Relaxed structures: Pa-3 ZnSe2(110) on I-42d AgGaTe2(110)

2 cells of ZnSe2(110) on 2 of AgGaTe2(110), with [1-10] along [1-10]; the film is strained by +0.6% and −3.9% in the plane and +1.9% along its normal. The learned potential PET-MAD placed the film on the substrate, for up to three pairs of terminations. DFT then relaxed up to 6 Å on each side of the interface, with the rest of the substrate held and the rest of the film rigid, and the same atoms of each slab alone.

The interface (20 Ag, 20 Ga, 80 Se, 40 Te and 40 Zn atoms), relaxed in r2SCAN+rVV10:
200
Lattice="5.319 7.1821 0 -9.6979 7.1821 0 0 0 57.6" pbc="T T F"
Te -1.161 6.201 6.53
Te -3.351 13.383 6.53
Te -3.732 2.854 7.141
Te -5.922 10.036 7.141
Ga -1.444 3.987 7.678
Ga -3.633 11.169 7.678
Ag -6.53 7.337 7.754
Ag 0.978 7.337 7.754
Ag -1.96 6.928 9.085
Ag -4.149 14.11 9.085
Te 0.125 2.63 9.252
Ga 2.579 3.597 9.344
Te -2.065 9.812 9.252
Ga 0.39 10.779 9.344
Te -4.708 6.217 9.452
Te 2.801 6.217 9.452
Te -5.873 9.812 11.476
Te 1.635 9.812 11.476
Ag -1.095 3.591 11.555
Te -8.439 6.348 11.634
Te -0.93 6.348 11.634
Ga -5.944 7.182 11.555
Ga 1.565 7.182 11.555
Ag -3.284 10.773 11.555
Te -4.684 6.348 13.71
Te 2.824 6.348 13.71
Ga 0 0 13.789
Ag -4.849 3.591 13.789
Ag 2.659 3.591 13.789
Ga -2.19 7.182 13.789
Te 0.07 2.63 13.868
Te -2.119 9.812 13.868
Te -1.024 6.221 15.944
Te -3.214 13.403 15.944
Ga -1.095 3.591 16.023
Ag -5.944 7.182 16.023
Ag 1.565 7.182 16.023
Ga -3.284 10.773 16.023
Te -3.59 2.757 16.102
Te -5.779 9.939 16.102
Te 0.165 2.757 18.179
Te -2.025 9.939 18.179
Ag 0 0 18.258
Ga -4.849 3.591 18.258
Ga 2.659 3.591 18.258
Te -4.778 6.221 18.337
Te 2.73 6.221 18.337
Ag -2.19 7.182 18.258
Te -5.873 9.812 20.413
Te 1.635 9.812 20.413
Ag -1.095 3.591 20.492
Ga -5.944 7.182 20.492
Ga 1.565 7.182 20.492
Ag -3.284 10.773 20.492
Te -8.439 6.348 20.571
Te -0.93 6.348 20.571
Ag -4.953 3.695 22.62
Te 2.849 6.292 22.626
Ga 0.007 0.011 22.725
Te -4.687 6.42 22.691
Ga -2.173 7.173 22.73
Te 0.076 2.643 22.827
Te -2.157 9.801 22.803
Ag -6.994 10.699 22.807
Te -8.315 6.234 24.736
Ag 1.473 7.184 24.844
Te -3.606 2.745 24.859
Ga -3.319 10.826 24.939
Ga -1.131 3.594 24.97
Te -1.099 6.228 24.952
Ag -5.612 7.144 25.238
Te -5.786 9.925 25.191
Ag -2.976 7.16 26.764
Ag -9.424 7.28 27.007
Te -2.146 9.821 27.03
Ga 0.42 10.553 27.01
Te 2.868 6.495 27.147
Te 0.175 2.865 27.16
Ga 2.623 3.931 27.156
Te -5.219 5.849 27.643
Se 1.039 8.864 28.711
Se -3.705 12.31 28.694
Se -6.925 8.178 29.43
Se -2.212 4.605 29.586
Se -2.077 6.969 29.643
Se -6.918 10.548 29.588
Zn 2.895 7.302 29.725
Zn 0.171 3.963 29.861
Zn -4.547 7.448 29.925
Zn -1.981 11.191 29.929
Se -0.031 9.856 30.588
Se -4.759 13.359 30.578
Se 1.035 6.146 30.937
Se -3.802 9.751 30.989
Zn -8.178 7.646 31.606
Zn -3.375 3.972 31.75
Se -2.161 1.717 31.859
Se 0.065 2.508 31.886
Zn -0.916 7.593 31.86
Se -7.01 5.436 32.019
Se -4.759 6.116 32.004
Zn -5.508 11.309 32.016
Se 2.136 5.327 32.867
Se -2.731 8.964 32.946
Se -1.607 5.362 33.202
Se -6.454 9.01 33.176
Se 0.461 8.165 34.145
Se 0.592 10.52 34.145
Zn 0.265 3.985 34.217
Zn 2.941 7.536 34.174
Zn -4.597 7.593 34.201
Zn -1.872 11.124 34.219
Se -4.361 11.804 34.231
Se -4.286 14.158 34.177
Se -2.692 6.16 35.147
Se -7.541 9.752 35.147
Se -1.596 2.564 35.451
Se -6.445 6.155 35.451
Zn -3.482 3.972 36.433
Se 0.485 5.378 36.437
Se 2.71 6.16 36.435
Zn -8.331 7.563 36.433
Zn -0.828 7.564 36.435
Se -4.364 8.969 36.437
Se -2.139 9.752 36.435
Zn -5.677 11.155 36.435
Se -0.527 1.783 37.405
Se -5.376 5.374 37.405
Se 1.034 8.969 37.72
Se -3.815 12.56 37.72
Zn 0.268 3.969 38.696
Se -2.211 4.591 38.696
Se -2.1 6.941 38.701
Zn -4.581 7.56 38.696
Zn 2.925 7.565 38.697
Se -7.06 8.182 38.696
Se -6.949 10.532 38.701
Zn -1.924 11.156 38.697
Se -0.032 9.752 39.674
Se -4.881 13.343 39.674
Se 1.064 6.155 39.978
Se -3.785 9.746 39.978
Se -2.175 1.787 40.964
Se 0.05 2.569 40.962
Zn -3.488 3.973 40.961
Se -7.024 5.378 40.964
Se -4.798 6.16 40.962
Zn -8.337 7.564 40.961
Zn -0.823 7.563 40.96
Zn -5.672 11.154 40.96
Se 2.132 5.374 41.932
Se -2.717 8.965 41.932
Se -1.625 5.378 42.246
Se -6.474 8.969 42.246
Zn 0.265 3.974 43.224
Zn -4.584 7.565 43.224
Zn 2.927 7.56 43.223
Se 0.448 8.182 43.222
Se 0.56 10.532 43.227
Zn -1.922 11.151 43.223
Se -4.4 11.773 43.222
Se -4.289 14.123 43.227
Se -2.692 6.16 44.2
Se -7.541 9.752 44.2
Se -1.596 2.564 44.504
Se -6.445 6.155 44.504
Zn -3.482 3.972 45.486
Se 0.485 5.378 45.49
Se 2.71 6.16 45.488
Zn -8.331 7.563 45.486
Zn -0.828 7.564 45.488
Se -4.364 8.969 45.49
Se -2.139 9.752 45.488
Zn -5.677 11.155 45.488
Se -0.532 1.78 46.47
Se -5.381 5.371 46.47
Se 1.039 8.954 46.719
Se -3.81 12.545 46.719
Se -2.117 4.574 47.68
Se -2.119 6.929 47.658
Se -6.966 8.165 47.68
Se -6.968 10.521 47.658
Zn 2.853 7.697 47.9
Zn -1.996 11.288 47.9
Zn 0.283 3.858 48.069
Zn -4.566 7.449 48.069
Se -0.111 9.716 48.648
Se -4.96 13.307 48.648
Se 1.075 6.055 49.293
Se -3.774 9.646 49.293
Zn -3.592 3.948 49.563
Zn -8.441 7.539 49.563
Zn -0.893 7.574 49.734
Zn -5.742 11.165 49.734
Se -2.256 1.872 50.109
Se -7.105 5.463 50.109
Se 0.065 2.446 50.205
Se -4.784 6.037 50.205
Se 2.378 5.177 51.098
Se -2.471 8.768 51.098

The strained slab of Pa-3 ZnSe2(110) alone (80 Se and 40 Zn atoms), relaxed in r2SCAN+rVV10:
120
Lattice="5.319 7.1821 0 -9.6979 7.1821 0 0 0 35.84" pbc="T T F"
Se 1.316 8.861 6.64
Se -3.526 12.453 6.636
Se -2.078 4.611 7.504
Se -6.923 8.205 7.492
Se -2.198 7.01 7.614
Se -7.046 10.604 7.618
Zn 2.889 7.672 8.029
Zn -1.962 11.262 8.033
Zn 0.261 4.085 8.207
Zn -4.585 7.678 8.204
Se -4.797 13.39 8.445
Se 0.054 9.8 8.453
Se 1.077 6.254 9.086
Se -3.774 9.847 9.088
Zn -3.374 3.998 9.629
Zn -8.23 7.586 9.599
Zn -1.002 7.569 9.834
Zn -5.862 11.139 9.848
Se -2.161 1.812 10.111
Se 0.094 2.498 10.067
Se -7.014 5.409 10.111
Se -4.759 6.094 10.067
Se 2.138 5.384 11.016
Se -2.709 8.975 11.015
Se -1.629 5.38 11.261
Se -6.48 8.966 11.263
Se 0.434 8.19 12.239
Se 0.563 10.541 12.235
Se -4.416 11.78 12.242
Se -4.287 14.131 12.238
Zn 0.262 4.018 12.315
Zn -4.585 7.609 12.315
Zn 2.933 7.546 12.359
Zn -1.918 11.138 12.359
Se -2.691 6.169 13.229
Se -7.54 9.76 13.229
Se -1.595 2.572 13.533
Se -6.444 6.164 13.533
Zn -3.482 3.98 14.515
Se 0.485 5.386 14.519
Se 2.71 6.169 14.517
Zn -8.331 7.571 14.515
Zn -0.828 7.573 14.517
Se -4.364 8.977 14.519
Se -2.139 9.76 14.517
Zn -5.677 11.164 14.517
Se -0.527 1.791 15.487
Se -5.376 5.382 15.487
Se 1.035 8.978 15.802
Se -3.814 12.569 15.802
Zn 0.268 3.977 16.778
Se -2.211 4.599 16.777
Se -2.099 6.949 16.782
Zn -4.581 7.568 16.778
Zn 2.925 7.574 16.779
Se -7.059 8.19 16.777
Se -6.948 10.54 16.782
Zn -1.924 11.165 16.779
Se -0.032 9.76 17.756
Se -4.881 13.351 17.756
Se 1.064 6.163 18.059
Se -3.785 9.755 18.059
Se -2.174 1.795 19.045
Se 0.051 2.578 19.044
Zn -3.487 3.982 19.043
Se -7.023 5.386 19.045
Se -4.798 6.169 19.044
Zn -8.336 7.573 19.043
Zn -0.822 7.571 19.041
Zn -5.671 11.162 19.041
Se 2.133 5.382 20.014
Se -2.716 8.973 20.014
Se -1.625 5.387 20.328
Se -6.474 8.978 20.328
Zn 0.266 3.983 21.306
Zn -4.583 7.574 21.306
Zn 2.928 7.568 21.305
Se 0.449 8.19 21.304
Se 0.56 10.54 21.309
Zn -1.921 11.159 21.305
Se -4.4 11.781 21.304
Se -4.289 14.131 21.309
Se -2.691 6.169 22.282
Se -7.54 9.76 22.282
Se -1.595 2.572 22.586
Se -6.444 6.164 22.586
Zn -3.482 3.98 23.568
Se 0.485 5.386 23.572
Se 2.71 6.169 23.57
Zn -8.331 7.571 23.568
Zn -0.828 7.573 23.57
Se -4.364 8.977 23.572
Se -2.139 9.76 23.57
Zn -5.677 11.164 23.57
Se -0.531 1.788 24.552
Se -5.38 5.379 24.552
Se 1.039 8.963 24.801
Se -3.809 12.554 24.801
Se -2.119 6.938 25.74
Se -6.967 10.529 25.74
Se -2.116 4.583 25.762
Se -6.965 8.174 25.762
Zn 2.854 7.706 25.982
Zn -1.995 11.297 25.982
Zn 0.284 3.867 26.151
Zn -4.565 7.458 26.151
Se -0.11 9.725 26.73
Se -4.959 13.316 26.73
Se 1.076 6.063 27.375
Se -3.773 9.654 27.375
Zn -3.592 3.957 27.645
Zn -8.441 7.548 27.645
Zn -0.893 7.582 27.815
Zn -5.742 11.174 27.815
Se -2.255 1.881 28.191
Se -7.104 5.472 28.191
Se 0.065 2.454 28.287
Se -4.784 6.045 28.287
Se 2.379 5.185 29.18
Se -2.47 8.776 29.18
